Relaxed crystal structures

Ca7Ag16HgTe16 (C2), relaxed in PBEsol:
{"group": "C2", "cell": {"a": 15.609, "b": 9, "c": 14.891, "beta": 90.37}, "sites": [["Ag", "4c", 0.0792, 0, 0.8133], ["Ag", "4c", 0.0805, 0.9881, 0.3], ["Ag", "4c", 0.0823, 0.4904, 0.7979], ["Ag", "4c", 0.0844, 0.4969, 0.3068], ["Ag", "4c", 0.167, 0.737, 0.1933], ["Ag", "4c", 0.1677, 0.2379, 0.1969], ["Ag", "4c", 0.1704, 0.2332, 0.6969], ["Ag", "4c", 0.1725, 0.7038, 0.6851], ["Ca", "2a", 0, 0.2388, 0], ["Ca", "2a", 0, 0.7375, 0], ["Ca", "2b", 0, 0.7329, 0.5], ["Ca", "4c", 0.2477, 0.494, 0.4986], ["Ca", "4c", 0.2481, 0.4952, 0.0042], ["Hg", "2b", 0, 0.1858, 0.5], ["Te", "4c", 0.0775, 0.4648, 0.6095], ["Te", "4c", 0.0821, 0.4878, 0.1187], ["Te", "4c", 0.0869, 0.9889, 0.113], ["Te", "4c", 0.0888, 0.9743, 0.6247], ["Te", "4c", 0.1602, 0.2393, 0.3851], ["Te", "4c", 0.1651, 0.742, 0.8769], ["Te", "4c", 0.1657, 0.7472, 0.3828], ["Te", "4c", 0.1668, 0.2476, 0.8844]]}

Ca7LaAg16Te16 (P-3m1), relaxed in HSEsol:
{"group": "P-3m1", "cell": {"a": 9.129, "c": 14.912}, "sites": [["Ag", "2d", "1/3", "2/3", 0.1945], ["Ag", "2d", "1/3", "2/3", 0.6979], ["Ag", "6i", 0.1661, 0.8339, 0.3081], ["Ag", "6i", 0.1664, 0.8336, 0.8095], ["Ca", "1a", 0, 0, 0], ["Ca", "3e", 0.5, 0, 0], ["Ca", "3f", 0.5, 0, 0.5], ["La", "1b", 0, 0, 0.5], ["Te", "2d", "1/3", "2/3", 0.384], ["Te", "2d", "1/3", "2/3", 0.885], ["Te", "6i", 0.167, 0.833, 0.1177], ["Te", "6i", 0.1689, 0.8311, 0.6189]]}
